Relaxed structures: P6/mmm ScB2(0001) on P21/c ZrO2(110)

9 cells of ScB2(0001) on 2 of ZrO2(110), with [1-100] along [001]; the film is strained by +4.8% and −4.0% in the plane and +0.0% along its normal. The learned potential PET-MAD placed the film on the substrate, for up to three pairs of terminations. DFT then relaxed up to 6 Å on each side of the interface, with the rest of the substrate held and the rest of the film rigid, and the same atoms of each slab alone.

The interface (72 B, 80 O, 36 Sc and 40 Zr atoms), relaxed in r2SCAN+rVV10:
228
Lattice="5.3182 0 0 -1.6613 14.559 0 0 0 44.8" pbc="T T F"
O 2.781 4.173 7.027
O 1.95 11.453 7.027
O 0.261 4.269 7.082
O -0.569 11.549 7.082
O 3.083 7.166 7.157
O 2.252 14.445 7.157
O 1.305 0.494 7.363
Zr 1.434 2.585 7.401
O 0.474 7.774 7.363
Zr 0.604 9.865 7.401
Zr 1.537 5.926 7.527
Zr 0.707 13.206 7.527
O -0.242 2.266 8.522
O -1.073 9.546 8.522
Zr 4.104 4.085 8.654
Zr 3.273 11.365 8.654
Zr 4.939 0.221 8.808
Zr 4.108 7.501 8.808
O 2.435 2.708 9.051
O 0.057 5.817 9.118
O 1.604 9.987 9.051
O -0.774 13.097 9.118
O 2.694 5.721 9.233
O 1.864 13.001 9.233
O 3.739 0.65 10.581
O 2.908 7.93 10.581
O 1.086 0.74 10.662
O 0.255 8.019 10.662
O 4.097 3.644 10.752
O 3.266 10.924 10.752
Zr 1.443 6.253 10.893
Zr 0.613 13.533 10.893
Zr 2.371 2.401 11.097
Zr 1.54 9.68 11.097
O 1.438 4.216 11.336
O 0.607 11.496 11.336
O -0.305 5.966 12.065
O -1.136 13.246 12.065
Zr 4.959 0.512 12.374
Zr 4.128 7.791 12.374
Zr -0.304 3.964 12.566
Zr -1.135 11.244 12.566
O 2.354 6.591 12.673
O 1.523 13.871 12.673
O 0.927 2.185 12.781
O 3.587 2.24 12.834
O 0.097 9.465 12.781
O 2.756 9.519 12.834
O 3.727 4.419 14.227
O 2.897 11.699 14.227
O 1.068 4.474 14.281
O 0.238 11.753 14.281
O 4.96 0.068 14.389
O 4.129 7.347 14.389
Zr 2.3 2.695 14.495
Zr 1.469 9.974 14.495
Zr 2.355 6.147 14.688
Zr 1.524 13.427 14.688
O 2.301 0.693 14.997
O 1.47 7.972 14.997
O 0.525 2.43 15.703
O -0.305 9.709 15.703
Zr -0.359 4.255 16.012
Zr -1.19 11.535 16.012
Zr 0.526 0.428 16.205
Zr -0.304 7.708 16.205
O 3.184 3.055 16.311
O 2.354 10.335 16.311
O 0.927 5.928 16.419
O 0.097 13.208 16.419
O 3.587 5.983 16.473
O 2.756 13.263 16.473
O 1.899 0.938 17.919
O 4.558 0.883 17.866
O 1.068 8.217 17.919
O 3.727 8.162 17.866
O -0.358 3.811 18.027
O -1.189 11.09 18.027
Zr 2.3 6.438 18.134
Zr 1.469 13.717 18.134
Zr 3.185 2.611 18.326
Zr 2.355 9.89 18.326
O 2.301 4.436 18.635
O 1.47 11.716 18.635
O 0.486 6.154 19.313
O -0.338 13.448 19.291
Zr 0.473 0.749 19.593
Zr -0.369 8.002 19.622
Zr 0.557 4.16 19.842
Zr -0.271 11.439 19.803
O 3.103 6.831 19.981
O 2.295 14.133 19.969
O 1.789 2.367 20.094
O 4.44 2.495 20.147
O 0.965 9.645 20.093
O 3.605 9.754 20.116
O 3.742 11.951 21.436
O 1.956 4.604 21.53
O 1.14 11.95 21.473
O 0.488 0.252 21.558
O 4.589 4.652 21.551
O -0.419 7.625 21.579
Zr 3.27 3.017 21.937
Zr 2.423 10.232 21.854
Zr 3.228 6.384 22.015
Zr 2.439 13.63 21.985
O 3.342 1.007 22.416
O 2.666 8.312 22.61
Zr -0.256 11.789 23.109
Zr 1.48 0.629 23.219
Zr 0.594 4.634 23.224
Zr 0.764 7.79 23.191
O 0.696 9.942 23.164
O 1.568 2.727 23.377
O 1.019 13.384 23.593
O 3.268 10.783 23.674
O 3.751 13.57 23.76
O 4.177 3.369 23.941
O -0.676 6.273 23.88
O 2.016 6.074 24.009
Sc 3.28 4.803 25.453
Sc 3.406 7.91 25.502
Sc 0.825 9.715 25.543
Sc 3.063 1.693 25.572
Sc 0.418 2.966 25.572
Sc 0.654 6.372 25.724
Sc 3.59 11.218 25.677
Sc 1.076 12.94 25.669
Sc -1.486 14.381 25.724
B 4.762 1.55 27.334
B 2.217 3.17 27.264
B 3.986 3.158 27.316
B 1.437 4.745 27.316
B -0.337 4.751 27.285
B 2.435 6.38 27.309
B 4.172 6.359 27.281
B -0.132 8.021 27.31
B 1.639 7.995 27.273
B -0.923 9.589 27.271
B 2.627 9.605 27.265
B 1.833 11.219 27.331
B 2.854 12.862 27.342
B 2.07 14.488 27.343
B 1.217 1.519 27.365
B 0.093 11.253 27.36
B -0.689 12.832 27.361
B 0.329 14.515 27.359
Sc 2.982 1.546 29.088
Sc 0.435 3.16 29.078
Sc 3.202 4.769 29.079
Sc 0.645 6.378 29.084
Sc 3.415 7.996 29.072
Sc 0.859 9.603 29.075
Sc 3.629 11.23 29.092
Sc 1.087 12.847 29.106
Sc -1.459 14.486 29.106
B 1.193 1.521 30.845
B 4.752 1.542 30.846
B 3.963 3.138 30.845
B 2.204 3.16 30.846
B -0.344 4.777 30.846
B 1.415 4.756 30.845
B 2.426 6.395 30.846
B 4.185 6.374 30.845
B -0.122 8.013 30.846
B 1.637 7.991 30.845
B -0.911 9.609 30.845
B 2.648 9.63 30.846
B 0.099 11.248 30.846
B 1.859 11.227 30.845
B -0.69 12.844 30.845
B 2.869 12.866 30.846
B 0.321 14.483 30.846
B 2.08 14.462 30.845
Sc 2.972 1.531 32.61
Sc 0.424 3.148 32.61
Sc 3.194 4.766 32.61
Sc 0.645 6.384 32.61
Sc 3.415 8.001 32.61
Sc 0.867 9.619 32.61
Sc 3.637 11.237 32.61
Sc 1.089 12.854 32.61
Sc -1.459 14.472 32.61
B 1.194 1.515 34.36
B 4.755 1.541 34.361
B 3.964 3.133 34.36
B 2.206 3.159 34.361
B -0.342 4.777 34.361
B 1.415 4.751 34.36
B 2.428 6.394 34.361
B 4.185 6.368 34.36
B -0.12 8.012 34.361
B 1.637 7.986 34.36
B -0.911 9.604 34.36
B 2.65 9.63 34.361
B 0.102 11.247 34.361
B 1.859 11.221 34.36
B -0.689 12.839 34.36
B 2.872 12.865 34.361
B 0.323 14.483 34.361
B 2.08 14.457 34.36
Sc 2.971 1.527 36.168
Sc 0.422 3.145 36.168
Sc 3.192 4.763 36.168
Sc 0.644 6.38 36.168
Sc 3.414 7.998 36.168
Sc 0.866 9.616 36.168
Sc 3.636 11.233 36.168
Sc 1.087 12.851 36.168
Sc -1.461 14.469 36.168
B 1.183 1.502 37.785
B 4.759 1.55 37.787
B 3.953 3.12 37.785
B 2.211 3.168 37.787
B 1.405 4.737 37.785
B -0.337 4.786 37.787
B 2.432 6.403 37.787
B 4.175 6.355 37.785
B -0.116 8.021 37.787
B 1.627 7.973 37.785
B -0.922 9.59 37.785
B 2.654 9.639 37.787
B 1.848 11.208 37.785
B 0.106 11.256 37.787
B -0.7 12.826 37.785
B 2.876 12.874 37.787
B 2.07 14.444 37.785
B 0.328 14.492 37.787

The strained slab of P6/mmm ScB2(0001) alone (72 B and 36 Sc atoms), relaxed in r2SCAN+rVV10:
108
Lattice="5.3182 0 0 -1.6613 14.559 0 0 0 25.6" pbc="T T F"
Sc 0.165 0.009 6.695
Sc 2.935 1.627 6.695
Sc 0.386 3.244 6.695
Sc 3.157 4.862 6.695
Sc 0.608 6.479 6.695
Sc 3.378 8.097 6.695
Sc 0.83 9.715 6.695
Sc 3.6 11.332 6.695
Sc 1.052 12.95 6.695
B 1.944 0.019 8.416
B 1.156 1.615 8.416
B 4.714 1.637 8.416
B 3.926 3.233 8.416
B 2.165 3.254 8.416
B -0.382 4.872 8.416
B 1.379 4.851 8.416
B 2.387 6.49 8.416
B 4.148 6.468 8.416
B -0.161 8.107 8.416
B 1.6 8.087 8.416
B -0.948 9.704 8.416
B 2.61 9.725 8.416
B 0.061 11.343 8.416
B 1.822 11.321 8.416
B -0.727 12.939 8.416
B 2.83 12.96 8.416
B 2.043 14.557 8.416
Sc 0.165 0.008 10.194
Sc 2.935 1.626 10.194
Sc 0.387 3.244 10.194
Sc 3.157 4.861 10.194
Sc 0.609 6.479 10.194
Sc 3.379 8.097 10.194
Sc 0.831 9.715 10.194
Sc 3.6 11.332 10.194
Sc 1.052 12.95 10.194
B 1.945 0.019 11.947
B 1.156 1.616 11.947
B 4.715 1.637 11.947
B 3.926 3.233 11.947
B 2.167 3.254 11.947
B -0.381 4.872 11.947
B 1.378 4.851 11.947
B 2.389 6.49 11.947
B 4.148 6.469 11.947
B -0.16 8.107 11.947
B 1.6 8.086 11.947
B -0.949 9.704 11.947
B 2.61 9.725 11.947
B 0.062 11.343 11.947
B 1.821 11.322 11.947
B -0.727 12.939 11.947
B 2.832 12.96 11.947
B 2.043 14.557 11.947
Sc 0.165 0.008 13.712
Sc 2.935 1.626 13.712
Sc 0.386 3.243 13.712
Sc 3.156 4.861 13.712
Sc 0.608 6.479 13.712
Sc 3.378 8.096 13.712
Sc 0.83 9.714 13.712
Sc 3.6 11.332 13.712
Sc 1.052 12.949 13.712
B 1.947 0.019 15.463
B 1.156 1.61 15.461
B 4.717 1.636 15.463
B 3.926 3.228 15.461
B 2.169 3.254 15.463
B 1.378 4.846 15.461
B -0.379 4.872 15.463
B 2.391 6.489 15.463
B 4.148 6.463 15.461
B -0.157 8.107 15.463
B 1.6 8.081 15.461
B -0.948 9.699 15.461
B 2.612 9.725 15.463
B 0.064 11.342 15.463
B 1.822 11.316 15.461
B -0.727 12.934 15.461
B 2.834 12.96 15.463
B 2.043 14.552 15.461
Sc 0.163 0.005 17.27
Sc 2.933 1.622 17.27
Sc 0.385 3.24 17.27
Sc 3.155 4.858 17.27
Sc 0.607 6.475 17.27
Sc 3.377 8.093 17.27
Sc 0.829 9.711 17.27
Sc 3.599 11.328 17.27
Sc 1.05 12.946 17.27
B 1.952 0.027 18.888
B 1.146 1.597 18.886
B 4.722 1.645 18.888
B 3.916 3.215 18.886
B 2.174 3.263 18.888
B 1.368 4.832 18.886
B -0.375 4.88 18.888
B 4.138 6.45 18.886
B 2.395 6.498 18.888
B -0.153 8.116 18.888
B 1.589 8.068 18.886
B -0.959 9.685 18.886
B 2.617 9.733 18.888
B 1.811 11.303 18.886
B 0.069 11.351 18.888
B -0.737 12.921 18.886
B 2.839 12.969 18.888
B 2.033 14.538 18.886

The interface (72 B, 80 O, 36 Sc and 40 Zr atoms), relaxed in r2SCAN+rVV10:
228
Lattice="5.3182 0 0 -1.6613 14.559 0 0 0 44.8" pbc="T T F"
O 2.781 4.173 7.038
O 1.95 11.453 7.038
O 0.261 4.269 7.093
O -0.569 11.549 7.093
O 3.083 7.166 7.168
O 2.252 14.445 7.168
O 1.305 0.494 7.374
Zr 1.434 2.585 7.411
O 0.474 7.774 7.374
Zr 0.604 9.865 7.411
Zr 1.537 5.926 7.538
Zr 0.707 13.206 7.538
O -0.242 2.266 8.533
O -1.073 9.546 8.533
Zr 4.104 4.085 8.665
Zr 3.273 11.365 8.665
Zr 4.939 0.221 8.819
Zr 4.108 7.501 8.819
O 2.435 2.708 9.062
O 0.057 5.817 9.129
O 1.604 9.987 9.062
O -0.774 13.097 9.129
O 2.694 5.721 9.244
O 1.864 13.001 9.244
O 3.739 0.65 10.592
O 2.908 7.93 10.592
O 1.086 0.74 10.673
O 0.255 8.019 10.673
O 4.097 3.644 10.763
O 3.266 10.924 10.763
Zr 1.443 6.253 10.904
Zr 0.613 13.533 10.904
Zr 2.371 2.401 11.107
Zr 1.54 9.68 11.107
O 1.438 4.216 11.347
O 0.607 11.496 11.347
O -0.305 5.966 12.076
O -1.136 13.246 12.076
Zr 4.959 0.512 12.385
Zr 4.128 7.791 12.385
Zr -0.304 3.964 12.577
Zr -1.135 11.244 12.577
O 2.354 6.591 12.684
O 1.523 13.871 12.684
O 0.927 2.185 12.792
O 3.587 2.24 12.845
O 0.097 9.465 12.792
O 2.756 9.519 12.845
O 3.727 4.419 14.238
O 2.897 11.699 14.238
O 1.068 4.474 14.291
O 0.238 11.753 14.291
O 4.96 0.068 14.4
O 4.129 7.347 14.4
Zr 2.3 2.695 14.506
Zr 1.469 9.974 14.506
Zr 2.355 6.147 14.699
Zr 1.524 13.427 14.699
O 2.301 0.693 15.008
O 1.47 7.972 15.008
O 0.525 2.43 15.714
O -0.305 9.709 15.714
Zr -0.359 4.255 16.023
Zr -1.19 11.535 16.023
Zr 0.526 0.428 16.216
Zr -0.304 7.708 16.216
O 3.184 3.055 16.322
O 2.354 10.335 16.322
O 0.927 5.928 16.43
O 0.097 13.208 16.43
O 3.587 5.983 16.483
O 2.756 13.263 16.483
O 1.899 0.938 17.93
O 4.558 0.883 17.877
O 1.068 8.217 17.93
O 3.727 8.162 17.877
O -0.358 3.811 18.038
O -1.189 11.09 18.038
Zr 2.3 6.438 18.145
Zr 1.469 13.717 18.145
Zr 3.185 2.611 18.337
Zr 2.355 9.89 18.337
O 2.301 4.436 18.646
O 1.47 11.716 18.646
O 0.487 6.169 19.31
O -0.352 13.444 19.335
Zr 0.469 0.721 19.661
Zr -0.357 8 19.678
Zr 0.523 4.195 19.85
Zr -0.278 11.445 19.887
O 3.133 6.846 20
O 2.268 14.144 19.985
O 1.78 2.394 20.053
O 4.432 2.46 20.104
O 0.962 9.631 20.064
O 3.605 9.774 20.16
O 1.194 11.888 21.384
O 4.566 4.63 21.5
O 1.881 4.757 21.547
O 0.437 0.211 21.655
Zr 3.123 2.982 21.684
O -0.337 7.521 21.675
O 3.794 11.947 21.666
Zr 2.311 10.19 21.808
Zr 2.34 13.61 21.92
Zr 3.225 6.387 22.012
O 3.27 1.055 22.349
O 2.357 8.216 22.434
O 1.234 2.637 22.717
O 0.408 9.902 22.821
O 0.736 13.427 23.213
Zr 1.491 0.708 23.349
Zr 0.51 4.399 23.344
Zr -0.328 11.636 23.425
O 3.748 3.673 23.601
Zr 0.549 7.915 23.57
O 1.763 6.069 23.698
O 4.54 6.152 23.769
O 2.895 10.893 23.757
O 3.599 13.857 24.236
B 3.424 3.554 24.956
B 1.462 5.956 25.198
B -0.396 6.279 25.212
B 2.596 10.858 25.237
B 2.638 13.945 25.427
B -0.826 13.929 25.535
B 3.546 1.014 25.602
B 4.566 2.435 25.632
B 0.979 2.572 25.593
B 1.945 4.135 25.579
B 2.396 7.702 25.621
B 4.11 7.763 25.63
B 1.512 9.123 25.602
B -0.221 9.254 25.635
B 1.66 12.377 25.643
B 1.808 1.019 25.687
B -0.94 10.834 25.776
B -0.028 12.326 25.773
Sc 0.244 4.281 27.133
Sc 3.095 5.93 27.12
Sc 0.546 7.503 27.191
Sc 0.042 1.009 27.316
Sc 2.789 2.636 27.265
Sc 3.305 9.231 27.261
Sc 0.817 10.735 27.276
Sc 3.485 12.389 27.278
Sc 0.952 13.979 27.265
B 3.595 1.037 29.037
B 1.844 1.056 29.039
B 1.046 2.661 29.009
B 4.612 2.689 29.008
B 2.07 4.308 28.983
B 3.828 4.276 28.982
B -0.473 5.921 28.965
B 1.296 5.893 28.968
B 2.304 7.53 28.999
B 4.06 7.511 28.995
B 1.511 9.117 29.043
B -0.241 9.153 29.026
B -1.031 10.75 29.037
B 1.72 12.364 29.04
B -0.826 13.975 29.043
B 2.73 14 29.042
B 2.528 10.778 29.052
B -0.03 12.388 29.055
Sc 0.072 1.051 30.773
Sc 2.841 2.669 30.773
Sc 0.293 4.287 30.773
Sc 3.063 5.904 30.773
Sc 0.515 7.522 30.773
Sc 3.285 9.14 30.773
Sc 0.737 10.757 30.773
Sc 3.507 12.375 30.773
Sc 0.958 13.993 30.773
B 3.611 1.041 32.536
B 1.852 1.062 32.537
B 1.063 2.659 32.536
B 4.622 2.68 32.537
B 2.074 4.298 32.537
B 3.833 4.277 32.536
B -0.474 5.916 32.537
B 1.285 5.894 32.536
B 2.296 7.533 32.537
B 4.055 7.512 32.536
B 1.506 9.13 32.536
B -0.253 9.151 32.537
B -1.042 10.747 32.536
B 2.517 10.768 32.537
B -0.031 12.386 32.537
B 1.728 12.365 32.536
B -0.82 13.983 32.536
B 2.739 14.004 32.537
Sc 0.071 1.053 34.289
Sc 2.841 2.671 34.289
Sc 0.293 4.289 34.289
Sc 3.063 5.906 34.289
Sc 0.514 7.524 34.289
Sc 3.284 9.142 34.289
Sc 0.736 10.759 34.289
Sc 3.506 12.377 34.289
Sc 0.958 13.995 34.289
B 3.61 1.041 36.068
B 1.848 1.061 36.07
B 1.062 2.659 36.068
B 4.618 2.679 36.07
B 2.07 4.297 36.07
B 3.832 4.276 36.068
B -0.478 5.914 36.07
B 1.283 5.894 36.068
B 2.292 7.532 36.07
B 4.053 7.512 36.068
B -0.257 9.15 36.07
B 1.505 9.129 36.068
B -1.043 10.747 36.068
B 2.513 10.767 36.07
B -0.035 12.385 36.07
B 1.727 12.365 36.068
B -0.821 13.982 36.068
B 2.735 14.003 36.07
Sc 0.069 1.054 37.772
Sc 2.838 2.672 37.772
Sc 0.29 4.29 37.772
Sc 3.06 5.907 37.772
Sc 0.512 7.525 37.772
Sc 3.282 9.143 37.772
Sc 0.734 10.76 37.772
Sc 3.504 12.378 37.772
Sc 0.955 13.996 37.772

The strained slab of P6/mmm ScB2(0001) alone (72 B and 36 Sc atoms), relaxed in r2SCAN+rVV10:
108
Lattice="5.3182 0 0 -1.6613 14.559 0 0 0 25.6" pbc="T T F"
B 3.609 1.011 6.733
B 1.893 1.105 6.733
B 1.06 2.628 6.733
B 4.663 2.722 6.733
B 3.83 4.246 6.733
B 2.115 4.34 6.733
B 1.282 5.864 6.733
B -0.433 5.958 6.733
B 4.052 7.481 6.733
B 2.337 7.576 6.733
B 1.504 9.099 6.733
B -0.211 9.193 6.732
B -1.044 10.717 6.733
B 2.559 10.811 6.733
B 1.726 12.334 6.733
B 0.01 12.429 6.732
B -0.823 13.952 6.733
B 2.78 14.047 6.733
Sc 0.092 1.058 8.315
Sc 2.862 2.676 8.315
Sc 0.313 4.293 8.315
Sc 3.084 5.911 8.315
Sc 0.535 7.529 8.315
Sc 3.305 9.146 8.315
Sc 0.757 10.764 8.315
Sc 3.527 12.382 8.315
Sc 0.979 13.999 8.315
B 3.63 1.047 10.147
B 1.872 1.07 10.147
B 1.082 2.664 10.147
B 4.642 2.687 10.147
B 2.093 4.305 10.147
B 3.852 4.282 10.147
B -0.455 5.923 10.147
B 1.304 5.9 10.147
B 2.315 7.54 10.147
B 4.074 7.517 10.147
B 1.526 9.135 10.147
B -0.233 9.158 10.147
B -1.023 10.752 10.147
B 2.537 10.776 10.147
B -0.011 12.393 10.147
B 1.747 12.37 10.147
B -0.801 13.988 10.147
B 2.759 14.011 10.147
Sc 0.092 1.058 11.89
Sc 2.862 2.676 11.89
Sc 0.314 4.294 11.89
Sc 3.084 5.911 11.89
Sc 0.535 7.529 11.89
Sc 3.305 9.146 11.89
Sc 0.757 10.764 11.89
Sc 3.527 12.382 11.89
Sc 0.979 14 11.89
B 3.632 1.048 13.653
B 1.872 1.069 13.654
B 1.083 2.666 13.653
B 4.642 2.687 13.654
B 2.094 4.305 13.654
B 3.853 4.284 13.653
B -0.454 5.922 13.654
B 1.305 5.901 13.653
B 2.316 7.54 13.654
B 4.075 7.519 13.653
B 1.527 9.137 13.653
B -0.232 9.158 13.654
B -1.021 10.754 13.653
B 2.538 10.775 13.654
B -0.011 12.393 13.654
B 1.749 12.372 13.653
B -0.8 13.99 13.653
B 2.759 14.011 13.654
Sc 0.091 1.06 15.406
Sc 2.861 2.678 15.406
Sc 0.313 4.295 15.406
Sc 3.083 5.913 15.406
Sc 0.535 7.531 15.406
Sc 3.305 9.148 15.406
Sc 0.756 10.766 15.406
Sc 3.526 12.384 15.406
Sc 0.978 14.001 15.406
B 3.63 1.048 17.185
B 1.869 1.068 17.187
B 1.082 2.665 17.185
B 4.638 2.686 17.187
B 2.09 4.303 17.187
B 3.852 4.283 17.185
B -0.458 5.921 17.187
B 1.304 5.901 17.185
B 2.312 7.539 17.187
B 4.074 7.519 17.185
B 1.525 9.136 17.185
B -0.236 9.156 17.187
B -1.023 10.754 17.185
B 2.534 10.774 17.187
B -0.015 12.392 17.187
B 1.747 12.372 17.185
B -0.801 13.989 17.185
B 2.755 14.01 17.187
Sc 0.089 1.061 18.889
Sc 2.859 2.679 18.889
Sc 0.31 4.297 18.889
Sc 3.08 5.914 18.889
Sc 0.532 7.532 18.889
Sc 3.302 9.15 18.889
Sc 0.754 10.767 18.889
Sc 3.524 12.385 18.889
Sc 0.976 14.003 18.889
